Relaxed structures from a DFT study of a free-standing 0.59 nm diameter [111] nanowire of PtAl (P213); 16 atoms per repeat

They can include metastable forms, forms that only their symmetry keeps from distorting, and reference structures, such as a clean host or a free molecule. Many lattices were held, and may come from another functional.

A wire (8 Al and 8 Pt atoms), relaxed in PBEsol:
16
Lattice="8.4479 0 0 0 16.6 0 0 -8.3 14.376" pbc="T F F"
Al 8.273 3.976 4.762
Pt 6.088 5.13 4.839
Pt 2.192 3.506 5.289
Al 3.978 5.111 6.261
Al 6.095 3.333 6.478
Pt 8.298 2.49 6.723
Al 2.107 1.492 6.848
Al 6.84 6.207 6.763
Al 1.374 4.462 7.275
Pt 3.977 2.896 7.449
Pt 2.728 6.257 8.076
Pt 5.729 4.919 8.531
Pt 8.437 5.955 8.476
Al 7.74 3.606 8.903
Pt 1.591 2.716 8.996
Al 3.399 4.344 9.339

A wire (8 Al and 8 Pt atoms), relaxed in r2SCAN:
16
Lattice="8.4479 0 0 0 16.6 0 0 -8.3 14.376" pbc="T F F"
Al 8.279 3.998 4.764
Pt 6.082 5.128 4.843
Pt 2.198 3.52 5.294
Al 3.988 5.08 6.288
Al 6.087 3.31 6.448
Pt 8.29 2.492 6.695
Al 6.829 6.205 6.757
Al 2.108 1.516 6.861
Al 1.384 4.463 7.286
Pt 4.01 2.845 7.489
Pt 2.756 6.246 8.086
Pt 5.714 4.947 8.537
Pt 8.438 5.974 8.453
Al 7.721 3.624 8.854
Pt 1.57 2.727 9.012
Al 3.394 4.324 9.34
